Relaxed structures: CaAg4P2

The amount of Si in CaAg4P2 was varied, by putting it in place of one P atom in cells of 42, 28 and 14 atoms. In each cell the atoms and the lattice relaxed.

CaAg4P2 (Cmmm), relaxed in LDA (VASP):
{"group": "Cmmm", "cell": {"a": 4.059, "b": 14.594, "c": 4.05}, "sites": [["Ag", "4i", 0, 0.3185, 0], ["Ag", "4j", 0, 0.1792, 0.5], ["Ca", "2a", 0, 0, 0], ["P", "4j", 0, 0.4244, 0.5]]}

CaAg4P2 (Cmmm), relaxed in r2SCAN+D3(BJ) (our DFT code):
{"group": "Cmmm", "cell": {"a": 4.095, "b": 14.998, "c": 4.09}, "sites": [["Ag", "4i", 0, 0.318, 0], ["Ag", "4j", 0, 0.1796, 0.5], ["Ca", "2a", 0, 0, 0], ["P", "4j", 0, 0.4265, 0.5]]}

CaAg4P2 (Cmmm), relaxed in HSE06 (our DFT code):
{"group": "Cmmm", "cell": {"a": 4.168, "b": 14.958, "c": 4.17}, "sites": [["Ag", "4i", 0, 0.3198, 0], ["Ag", "4j", 0, 0.1783, 0.5], ["Ca", "2a", 0, 0, 0], ["P", "4j", 0, 0.4258, 0.5]]}

Si substituting for P in CaAg4P2 (Cmmm), 8.33% Si, relaxed in r2SCAN (our DFT code):
42
Lattice="-4.1458 0 8.2164 6.2194 -7.5527 0.0003 6.2194 7.5527 0.0003" pbc="T T T"
Ag 4.147 -4.779 0.006
Ag 8.291 -4.824 0.021
Ag 6.221 2.77 0
Ag 4.132 4.783 0.004
P 6.236 -1.089 2.041
P 6.213 1.126 2.044
Ag 6.234 -4.845 2.052
Ag 4.166 -2.665 2.052
Ag 8.293 -2.722 2.055
Si 2.073 -1.245 2.054
P 10.349 -1.089 2.068
P 2.073 0.978 2.054
P 10.372 1.126 2.065
Ag 4.132 2.707 2.057
Ag 8.293 2.726 2.055
Ag 6.2 4.888 2.057
Ag 4.144 -4.782 4.109
Ag 6.234 -2.77 4.105
Ag 2.077 -2.716 4.115
Ca -0.042 0.01 4.135
Ca 4.196 0.007 4.141
Ca 8.281 0.014 4.114
Ag 2.075 2.728 4.088
Ag 6.219 2.774 4.102
Ag 4.128 4.788 4.114
P 2.079 1.11 6.143
Ag 2.071 -4.828 6.151
Ag 0 -2.717 6.162
Ag 4.152 -2.724 6.173
P -2.075 -1.099 6.174
P 2.076 -1.099 6.151
P 6.22 -1.123 6.163
P -2.079 1.11 6.182
P 6.22 1.107 6.163
Ag 0 2.706 6.162
Ag 4.149 2.725 6.174
Ag 2.068 4.829 6.153
Ag 2.092 -2.764 8.211
Ca 0.043 0.01 8.19
Ca 4.158 0.014 8.212
Ca 8.243 0.007 8.185
Ag 4.142 4.837 8.21

Si substituting for P in CaAg4P2 (Cmmm), 8.33% Si, relaxed in PBEsol (our DFT code):
42
Lattice="-4.1204 0 8.1777 6.1806 -7.3518 0 6.1806 7.3518 0" pbc="T T T"
Ag 4.122 -4.676 0.004
Ag 8.241 -4.708 0.016
Ca 8.248 0.011 0.001
Ag 4.11 4.68 0.003
Ag 6.194 -4.732 2.042
Ag 4.138 -2.598 2.043
Ag 8.241 -2.627 2.044
Si 2.06 -1.208 2.044
P 6.192 -1.096 2.036
P 2.06 1.023 2.044
P 6.177 1.122 2.04
P 10.305 1.122 2.049
Ag 4.107 2.619 2.047
Ag 8.241 2.642 2.044
Ag 6.162 4.754 2.046
P 10.289 -1.096 2.053
Ag 4.121 -4.679 4.09
Ag 6.191 -2.671 4.086
Ag 2.065 -2.639 4.098
Ca -0.033 0.008 4.107
Ca 4.158 0.007 4.112
Ca 8.234 0.011 4.088
Ag 2.06 2.643 4.073
Ag 6.179 2.676 4.085
Ag 4.106 4.683 4.093
Ag 2.06 -4.717 6.126
Ag 0 -2.63 6.133
Ag 4.124 -2.635 6.145
P -2.062 -1.103 6.14
P 2.062 -1.103 6.127
P 6.181 -1.117 6.133
P -2.063 1.108 6.145
P 2.064 1.108 6.122
P 6.181 1.11 6.133
Ag 0 2.625 6.133
Ag 4.121 2.635 6.141
Ag 2.056 4.717 6.122
Ag 2.074 -2.668 8.173
Ca 0.033 0.008 8.16
Ca 8.204 0.007 8.154
Ag 2.059 2.673 8.177
Ag 4.116 4.712 8.169

Si substituting for P in CaAg4P2 (Cmmm), 8.33% Si, relaxed in r2SCAN+D3(BJ) (our DFT code):
42
Lattice="-4.115 0 8.1492 6.1727 -7.4904 0.0001 6.1727 7.4904 0.0001" pbc="T T T"
Ag 8.229 -4.788 0.019
Ag 4.116 -4.746 0.006
Ag 6.174 2.741 0
Ag 4.102 4.751 0.004
Ag 6.187 -4.81 2.035
Ag 8.23 -2.693 2.037
Ag 4.134 -2.642 2.035
Si 2.058 -1.227 2.037
P 6.189 -1.083 2.024
P 2.058 0.983 2.037
P 6.168 1.116 2.028
P 10.293 1.116 2.046
Ag 4.101 2.68 2.04
Ag 8.23 2.701 2.037
Ag 6.154 4.848 2.04
P 10.272 -1.083 2.05
Ag 4.114 -4.749 4.075
Ag 2.062 -2.693 4.081
Ag 6.186 -2.739 4.071
Ca -0.04 0.01 4.098
Ca 4.162 0.007 4.103
Ca 8.22 0.013 4.079
Ag 2.059 2.702 4.055
Ag 6.172 2.744 4.069
Ag 4.099 4.755 4.081
Ag 2.056 -4.793 6.101
Ag 0 -2.69 6.112
Ag 4.12 -2.696 6.122
P -2.06 -1.092 6.123
P 2.06 -1.092 6.101
P 6.173 -1.113 6.112
P -2.063 1.101 6.13
P 2.063 1.101 6.094
P 6.173 1.099 6.112
Ag 0 2.681 6.112
Ag 4.117 2.697 6.123
Ag 2.053 4.794 6.102
Ag 2.074 -2.735 8.143
Ca 0.04 0.01 8.125
Ca 4.126 0.013 8.145
Ca 8.184 0.007 8.121
Ag 4.111 4.798 8.143

Si substituting for P in CaAg4P2 (Cmmm), 8.33% Si, relaxed in HSE06 (our DFT code):
42
Lattice="-4.1886 0 8.2944 6.2836 -7.4831 0.0004 6.2836 7.4831 0.0004" pbc="T T T"
Ag 4.193 -4.769 0.006
Ag 8.377 -4.796 0.024
Ag 4.176 4.773 0.006
Ag 6.302 -4.82 2.071
Ag 8.378 -2.665 2.074
Ag 4.208 -2.631 2.071
Si 2.095 -1.233 2.074
P 6.295 -1.088 2.055
P 10.462 -1.088 2.093
P 2.095 0.985 2.074
P 6.274 1.127 2.059
P 10.483 1.127 2.089
Ag 4.171 2.663 2.077
Ag 8.378 2.673 2.074
Ag 6.265 4.852 2.077
Ag 6.297 -2.71 4.142
Ag 2.095 2.688 4.124
Ag 6.28 2.714 4.142
Ag 4.191 -4.772 4.154
Ag 2.099 -2.683 4.153
Ca -0.045 0.01 4.181
Ca 4.242 0.007 4.188
Ca 8.364 0.013 4.16
Ag 4.174 4.779 4.158
Ag 2.093 -4.808 6.215
Ag 0 -2.671 6.221
Ag 4.192 -2.673 6.227
P -2.095 -1.098 6.244
P 2.096 -1.098 6.198
P 6.284 -1.126 6.221
P -2.099 1.113 6.25
P 2.1 1.113 6.192
P 6.284 1.108 6.221
Ag 0 2.662 6.221
Ag 4.191 2.675 6.227
Ag 2.092 4.81 6.215
Ag 2.11 -2.705 8.284
Ca 0.046 0.01 8.261
Ca 4.204 0.013 8.283
Ca 8.326 0.007 8.255
Ag 2.093 2.711 8.289
Ag 4.185 4.8 8.289

Si substituting for P in CaAg4P2 (Cmmm), 12.5% Si, relaxed in r2SCAN (our DFT code):
28
Lattice="-8.2829 0 0.0011 2.0702 -7.5432 4.1198 2.0702 7.5432 4.1198" pbc="T T T"
Ag 0.024 2.694 2.047
Ag -4.12 -2.667 2.062
Ag -0.022 -2.667 2.058
Si -6.212 -1.254 2.061
P -2.071 -1.072 2.06
P -6.212 0.971 2.061
P -2.071 1.128 2.06
Ag -4.166 2.694 2.073
Ag -4.149 -4.796 4.129
Ag 0.007 -4.785 4.115
Ag -2.072 -2.766 4.132
Ag 2.07 -2.714 4.132
Ag -6.205 2.747 4.113
Ag -2.079 2.758 4.125
Ag -4.141 4.829 4.108
Ag 0 4.777 4.108
Ca -4.123 0.015 4.163
Ca -0.022 0.015 4.158
Ag -4.142 -2.733 6.181
Ag -0.001 -2.729 6.18
P -2.072 -1.102 6.176
P 2.07 -1.102 6.185
P -2.07 1.123 6.195
P 2.068 1.123 6.165
Ag -4.142 2.747 6.181
Ag -0.001 2.735 6.18
Ca -4.161 0.015 8.198
Ca 0.021 0.015 8.203

Si substituting for P in CaAg4P2 (Cmmm), 12.5% Si, relaxed in PBEsol (our DFT code):
28
Lattice="-8.2375 0 0.0008 2.059 -7.3412 4.0986 2.059 7.3412 4.0986" pbc="T T T"
Ag -0.017 -2.6 2.045
P -2.06 -1.088 2.05
P -2.06 1.116 2.05
Ag 0.016 2.611 2.043
Ag -4.102 -2.6 2.055
Si -6.178 -1.209 2.05
P -6.178 1.02 2.05
Ag -4.136 2.611 2.057
Ag -4.124 -4.689 4.11
Ag 0.004 -4.679 4.096
Ag -2.06 -2.666 4.107
Ag 2.058 -2.635 4.111
Ca -4.103 0.014 4.133
Ca -0.019 0.013 4.128
Ag -6.174 2.653 4.088
Ag -2.064 2.663 4.102
Ag -4.118 4.706 4.087
Ag 0 4.676 4.091
Ag -4.119 -2.635 6.149
Ag -0.001 -2.64 6.148
P -2.058 -1.105 6.146
P 2.058 1.122 6.138
Ag -0.001 2.641 6.148
Ag -4.119 2.657 6.149
P 2.057 -1.105 6.15
P -2.059 1.122 6.159
Ca 0.018 0.013 8.168
Ca 4.101 0.014 8.163

Si substituting for P in CaAg4P2 (Cmmm), 12.5% Si, relaxed in r2SCAN+D3(BJ) (our DFT code):
28
Lattice="-8.2215 0 0.001 2.0549 -7.4814 4.0847 2.0549 7.4814 4.0847" pbc="T T T"
Ag -4.09 -2.646 2.047
Ag -0.021 -2.646 2.039
Si -6.166 -1.236 2.043
P -2.056 -1.07 2.043
P -6.166 0.976 2.043
P -2.056 1.115 2.043
Ag 0.022 2.667 2.032
Ag -4.133 2.667 2.053
Ag -4.118 -4.76 4.094
Ag 0.006 -4.752 4.08
Ag -2.055 -2.736 4.097
Ag 2.054 -2.691 4.098
Ca -4.094 0.016 4.126
Ca -0.02 0.015 4.12
Ag -6.16 2.721 4.077
Ag -2.063 2.729 4.09
Ag -0.001 4.746 4.073
Ag -4.11 4.79 4.072
Ag -4.111 -2.703 6.128
Ag -0.001 -2.703 6.127
P -2.056 -1.094 6.125
P 2.054 -1.094 6.13
P -2.055 1.115 6.142
P 2.053 1.115 6.113
Ag -4.111 2.721 6.128
Ag -0.001 2.707 6.127
Ca -4.129 0.016 8.13
Ca 0.019 0.015 8.134

Si substituting for P in CaAg4P2 (Cmmm), 12.5% Si, relaxed in HSE06 (our DFT code):
28
Lattice="-8.3531 0 0.0011 2.0877 -7.4803 4.1614 2.0877 7.4803 4.1614" pbc="T T T"
Ag -4.151 -2.633 2.084
Ag -0.026 -2.633 2.078
Si -6.265 -1.239 2.082
P -2.089 -1.065 2.081
P -6.265 0.985 2.082
P -2.089 1.129 2.081
Ag -4.201 2.652 2.093
Ag 0.024 2.652 2.069
Ag -4.176 4.809 4.149
Ag -4.183 -4.784 4.172
Ag 0.006 -4.775 4.158
Ag -2.088 -2.712 4.171
Ag 2.086 -2.671 4.174
Ca -4.16 0.014 4.211
Ca -0.021 0.015 4.205
Ag -6.26 2.696 4.152
Ag -2.095 2.705 4.166
Ag -0.001 4.769 4.153
Ag -4.177 -2.685 6.243
Ag -0.001 -2.683 6.242
P -2.09 -1.103 6.237
P 2.088 -1.103 6.248
P 2.086 1.12 6.23
Ag -4.177 2.706 6.243
Ag -0.001 2.686 6.242
P -2.088 1.12 6.255
Ca -4.195 0.014 8.275
Ca 0.02 0.015 8.28

Si substituting for P in CaAg4P2 (Cmmm), 25% Si, relaxed in r2SCAN (our DFT code):
14
Lattice="4.1505 -0.0049 4.1356 -4.1505 0.0049 4.1356 2.0839 -7.5102 0" pbc="T T T"
P -0.006 -6.353 2.068
Ag 2.1 -4.815 2.068
Ag -0.021 -2.666 2.068
Si 2.082 -1.271 2.068
Ca -2.065 -7.479 4.136
Ca 2.085 -7.484 4.135
Ag 4.157 -4.772 4.119
Ag -2.071 -2.71 4.131
Ag 2.08 -2.715 4.14
Ag 0.007 -4.767 4.152
P 0.017 -6.534 6.203
Ag 2.061 -4.786 6.203
Ag 0.025 -2.678 6.203
P 2.071 -1.046 6.203

Si substituting for P in CaAg4P2 (Cmmm), 25% Si, relaxed in PBEsol (our DFT code):
14
Lattice="4.1295 -0.0031 4.1143 -4.1295 0.0031 4.1143 2.0702 -7.3063 0" pbc="T T T"
P -0.004 -6.168 2.057
Ag 2.081 -4.69 2.057
Ag -0.017 -2.599 2.057
Si 2.066 -1.221 2.057
Ca -2.058 -7.279 4.115
Ca 2.071 -7.282 4.114
Ag 0.004 -4.661 4.128
Ag 4.133 -4.664 4.1
Ag -2.061 -2.627 4.107
Ag 2.069 -2.63 4.122
P 0.009 -6.28 6.171
Ag 2.054 -4.684 6.171
Ag 0.02 -2.596 6.171
P 2.065 -1.069 6.171

Si substituting for P in CaAg4P2 (Cmmm), 25% Si, relaxed in LDA (VASP):
14
Lattice="4.0839 -0.0038 4.0663 -4.0839 0.0038 4.0663 2.0487 -7.241 0" pbc="T T T"
P -0.003 -6.112 2.033
Ag 2.059 -4.645 2.033
Ag -0.016 -2.58 2.033
Si 2.044 -1.209 2.033
Ca -2.034 -7.211 4.067
Ca 2.05 -7.215 4.065
Ag 0.004 -4.613 4.08
Ag 4.088 -4.617 4.053
Ag -2.037 -2.609 4.059
Ag 2.047 -2.613 4.074
P 0.009 -6.218 6.099
Ag 2.031 -4.642 6.099
Ag 0.021 -2.576 6.099
P 2.043 -1.064 6.099

Si substituting for P in CaAg4P2 (Cmmm), 25% Si, relaxed in r2SCAN+D3(BJ) (our DFT code):
14
Lattice="4.1203 -0.0039 4.1022 -4.1203 0.0039 4.1022 2.0669 -7.4436 0" pbc="T T T"
P -0.006 -6.304 2.051
Ag 2.081 -4.774 2.051
Ag -0.019 -2.644 2.051
Si 2.065 -1.247 2.051
Ca -2.052 -7.413 4.103
Ca 2.068 -7.417 4.101
Ag 0.005 -4.732 4.118
Ag 4.126 -4.736 4.086
Ag -2.056 -2.683 4.097
Ag 2.064 -2.687 4.107
P 0.014 -6.46 6.153
Ag 2.046 -4.752 6.153
Ag 0.023 -2.65 6.153
P 2.057 -1.046 6.153

Si substituting for P in CaAg4P2 (Cmmm), 25% Si, relaxed in HSE06 (our DFT code):
14
Lattice="4.1848 -0.0038 4.1702 -4.1848 0.0038 4.1702 2.0991 -7.464 0" pbc="T T T"
P -0.005 -6.313 2.085
Ag 2.115 -4.796 2.085
Ag -0.025 -2.637 2.085
Si 2.098 -1.256 2.085
Ca -2.084 -7.434 4.171
Ca 2.1 -7.438 4.17
Ag 0.005 -4.766 4.187
Ag 4.19 -4.77 4.153
Ag -2.089 -2.673 4.163
Ag 2.096 -2.676 4.178
P 0.016 -6.473 6.255
Ag 2.077 -4.784 6.255
Ag 0.028 -2.646 6.255
P 2.087 -1.047 6.255
